Relaxed structures from a DFT study of CHCO adsorbed on Mo(111)

They can include metastable forms and reference structures, such as a clean host or a free molecule. Learned potentials proposed many of the starting structures, and made any amorphous part.

A slab (C2HMo84O), relaxed in rev-vdW-DF2 with the first 42 atoms held:
88
Lattice="11.7814 0 0 -5.8907 10.203 0 0 0 25" pbc="T T F"
Mo 9.257 0.486 6
Mo 1.683 1.943 6
Mo 5.891 3.401 6
Mo -1.683 4.859 6
Mo 2.525 6.316 6
Mo 6.732 7.774 6
Mo -0.841 9.231 6
Mo 6.732 0.972 6.909
Mo -0.841 2.429 6.909
Mo 3.366 3.887 6.909
Mo 7.574 5.344 6.909
Mo 0 6.802 6.909
Mo 4.208 8.26 6.909
Mo -3.366 9.717 6.909
Mo 0 0 7.818
Mo 4.208 1.458 7.818
Mo 8.415 2.915 7.818
Mo 0.842 4.373 7.818
Mo 5.049 5.83 7.818
Mo -2.525 7.288 7.818
Mo 1.683 8.745 7.818
Mo 9.257 0.486 8.727
Mo 1.683 1.943 8.727
Mo 5.891 3.401 8.727
Mo -1.683 4.859 8.727
Mo 2.525 6.316 8.727
Mo 6.732 7.774 8.727
Mo -0.841 9.231 8.727
Mo 6.732 0.972 9.636
Mo -0.841 2.429 9.636
Mo 3.366 3.887 9.636
Mo 7.574 5.344 9.636
Mo 0 6.802 9.636
Mo 4.208 8.26 9.636
Mo -3.366 9.717 9.636
Mo 0 0 10.545
Mo 4.208 1.458 10.545
Mo 8.415 2.915 10.545
Mo 0.842 4.373 10.545
Mo 5.049 5.83 10.545
Mo -2.525 7.288 10.545
Mo 1.683 8.745 10.545
Mo 9.254 0.486 11.465
Mo 1.684 1.946 11.468
Mo 5.885 3.395 11.459
Mo -1.676 4.851 11.466
Mo 2.525 6.312 11.467
Mo 6.731 7.776 11.461
Mo -0.845 9.233 11.47
Mo 6.74 0.962 12.399
Mo -0.84 2.425 12.405
Mo 3.361 3.877 12.407
Mo 7.57 5.335 12.39
Mo -0.001 6.795 12.399
Mo 4.203 8.253 12.396
Mo -3.37 9.717 12.403
Mo 11.769 0.006 13.275
Mo 4.198 1.458 13.304
Mo 8.406 2.91 13.287
Mo 0.85 4.364 13.302
Mo 5.044 5.829 13.287
Mo -2.528 7.281 13.28
Mo 1.678 8.739 13.296
Mo 9.283 0.463 14.283
Mo 1.681 1.881 14.32
Mo 5.888 3.374 14.264
Mo -1.689 4.873 14.27
Mo 2.502 6.323 14.275
Mo 6.701 7.773 14.27
Mo -0.828 9.242 14.284
Mo 6.74 0.953 15.029
Mo -0.924 2.467 15.046
Mo 7.561 5.331 15.005
Mo -0.015 6.802 15.032
Mo 4.207 8.244 15.028
Mo -3.363 9.624 15.014
Mo 3.405 3.957 15.056
Mo -2.534 7.265 15.745
Mo 4.199 1.42 15.761
Mo 8.38 2.933 15.757
Mo 0.84 4.343 15.779
Mo 5.06 5.845 15.76
Mo 1.676 8.739 15.751
Mo -5.856 10.177 15.823
C 2.208 2.639 16.39
C 0.808 2.167 16.46
H 2.756 2.25 17.302
O 0.488 1.199 17.358

A slab (C2HMo84O), relaxed in rev-vdW-DF2 with the first 42 atoms held:
88
Lattice="11.7814 0 0 -5.8907 10.203 0 0 0 25" pbc="T T F"
Mo 9.257 0.486 6
Mo 1.683 1.943 6
Mo 5.891 3.401 6
Mo -1.683 4.859 6
Mo 2.525 6.316 6
Mo 6.732 7.774 6
Mo -0.841 9.231 6
Mo 6.732 0.972 6.909
Mo -0.841 2.429 6.909
Mo 3.366 3.887 6.909
Mo 7.574 5.344 6.909
Mo 0 6.802 6.909
Mo 4.208 8.26 6.909
Mo -3.366 9.717 6.909
Mo 0 0 7.818
Mo 4.208 1.458 7.818
Mo 8.415 2.915 7.818
Mo 0.842 4.373 7.818
Mo 5.049 5.83 7.818
Mo -2.525 7.288 7.818
Mo 1.683 8.745 7.818
Mo 9.257 0.486 8.727
Mo 1.683 1.943 8.727
Mo 5.891 3.401 8.727
Mo -1.683 4.859 8.727
Mo 2.525 6.316 8.727
Mo 6.732 7.774 8.727
Mo -0.841 9.231 8.727
Mo 6.732 0.972 9.636
Mo -0.841 2.429 9.636
Mo 3.366 3.887 9.636
Mo 7.574 5.344 9.636
Mo 0 6.802 9.636
Mo 4.208 8.26 9.636
Mo -3.366 9.717 9.636
Mo 0 0 10.545
Mo 4.208 1.458 10.545
Mo 8.415 2.915 10.545
Mo 0.842 4.373 10.545
Mo 5.049 5.83 10.545
Mo -2.525 7.288 10.545
Mo 1.683 8.745 10.545
Mo 2.525 6.319 11.43
Mo 9.258 0.481 11.468
Mo 1.685 1.944 11.461
Mo 5.889 3.407 11.47
Mo -1.689 4.859 11.468
Mo 6.726 7.771 11.464
Mo -0.832 9.228 11.468
Mo 6.731 0.967 12.409
Mo -0.851 2.42 12.399
Mo 3.372 3.892 12.397
Mo 7.57 5.343 12.412
Mo 0.004 6.801 12.399
Mo 4.208 8.257 12.378
Mo -3.365 9.709 12.393
Mo 11.777 0.002 13.293
Mo 4.208 1.454 13.288
Mo 8.404 2.914 13.304
Mo 0.831 4.362 13.265
Mo 5.03 5.852 13.317
Mo -2.526 7.275 13.293
Mo 1.708 8.736 13.314
Mo 9.218 0.476 14.289
Mo 1.657 1.955 14.262
Mo 5.897 3.42 14.279
Mo -1.671 4.83 14.279
Mo 2.496 6.284 14.255
Mo 6.731 7.753 14.276
Mo -0.832 9.239 14.275
Mo 6.718 0.965 15.04
Mo -0.854 2.421 15.028
Mo 3.387 3.82 15.009
Mo 7.557 5.342 15.042
Mo -0.069 6.816 15.016
Mo -3.363 9.706 15.005
Mo 4.285 8.352 15.091
Mo 4.212 1.444 15.748
Mo 0.055 0.048 15.768
Mo 8.395 2.918 15.751
Mo 0.862 4.393 15.78
Mo 4.898 5.91 15.79
Mo -2.539 7.296 15.751
Mo 1.762 8.628 15.788
C 2.514 6.38 16.441
C 3.424 7.383 16.895
O 1.767 5.566 17.207
H 3.568 7.559 17.975

A slab (C2HMo84O), relaxed in rev-vdW-DF2 with the first 42 atoms held:
88
Lattice="11.7814 0 0 -5.8907 10.203 0 0 0 25" pbc="T T F"
Mo 9.257 0.486 6
Mo 1.683 1.943 6
Mo 5.891 3.401 6
Mo -1.683 4.859 6
Mo 2.525 6.316 6
Mo 6.732 7.774 6
Mo -0.841 9.231 6
Mo 6.732 0.972 6.909
Mo -0.841 2.429 6.909
Mo 3.366 3.887 6.909
Mo 7.574 5.344 6.909
Mo 0 6.802 6.909
Mo 4.208 8.26 6.909
Mo -3.366 9.717 6.909
Mo 0 0 7.818
Mo 4.208 1.458 7.818
Mo 8.415 2.915 7.818
Mo 0.842 4.373 7.818
Mo 5.049 5.83 7.818
Mo -2.525 7.288 7.818
Mo 1.683 8.745 7.818
Mo 9.257 0.486 8.727
Mo 1.683 1.943 8.727
Mo 5.891 3.401 8.727
Mo -1.683 4.859 8.727
Mo 2.525 6.316 8.727
Mo 6.732 7.774 8.727
Mo -0.841 9.231 8.727
Mo 6.732 0.972 9.636
Mo -0.841 2.429 9.636
Mo 3.366 3.887 9.636
Mo 7.574 5.344 9.636
Mo 0 6.802 9.636
Mo 4.208 8.26 9.636
Mo -3.366 9.717 9.636
Mo 0 0 10.545
Mo 4.208 1.458 10.545
Mo 8.415 2.915 10.545
Mo 0.842 4.373 10.545
Mo 5.049 5.83 10.545
Mo -2.525 7.288 10.545
Mo 1.683 8.745 10.545
Mo 9.261 0.487 11.425
Mo 1.673 1.942 11.47
Mo 5.889 3.401 11.458
Mo -1.677 4.856 11.471
Mo 2.521 6.321 11.469
Mo 6.731 7.777 11.469
Mo -0.835 9.229 11.465
Mo 6.732 0.964 12.381
Mo -0.835 2.417 12.413
Mo 3.351 3.878 12.393
Mo 7.57 5.345 12.396
Mo 0.001 6.796 12.415
Mo 4.21 8.256 12.379
Mo -3.363 9.711 12.403
Mo 4.197 1.455 13.286
Mo 8.419 2.921 13.287
Mo 0.818 4.365 13.31
Mo 5.039 5.835 13.291
Mo -2.522 7.286 13.301
Mo 1.704 8.751 13.32
Mo 5.879 10.187 13.303
Mo 9.256 0.513 14.214
Mo 5.863 3.412 14.25
Mo 1.648 1.914 14.296
Mo -1.712 4.845 14.287
Mo 2.49 6.317 14.278
Mo 6.733 7.799 14.29
Mo -0.842 9.217 14.268
Mo 6.671 0.985 14.999
Mo 3.341 3.878 15.01
Mo 7.55 5.334 15.019
Mo -0.001 6.825 15.048
Mo -3.339 9.712 15.035
Mo -0.818 2.499 15.133
Mo 4.213 8.152 15.096
Mo -2.523 7.28 15.749
Mo 4.194 1.46 15.751
Mo 8.346 2.886 15.753
Mo 0.855 4.389 15.77
Mo 5.057 5.754 15.765
Mo 1.821 8.857 15.796
Mo 5.833 10.087 15.775
C 9.6 0.593 16.331
C 3.845 9.484 16.877
O 9.693 1.797 16.988
H 3.942 9.318 17.963
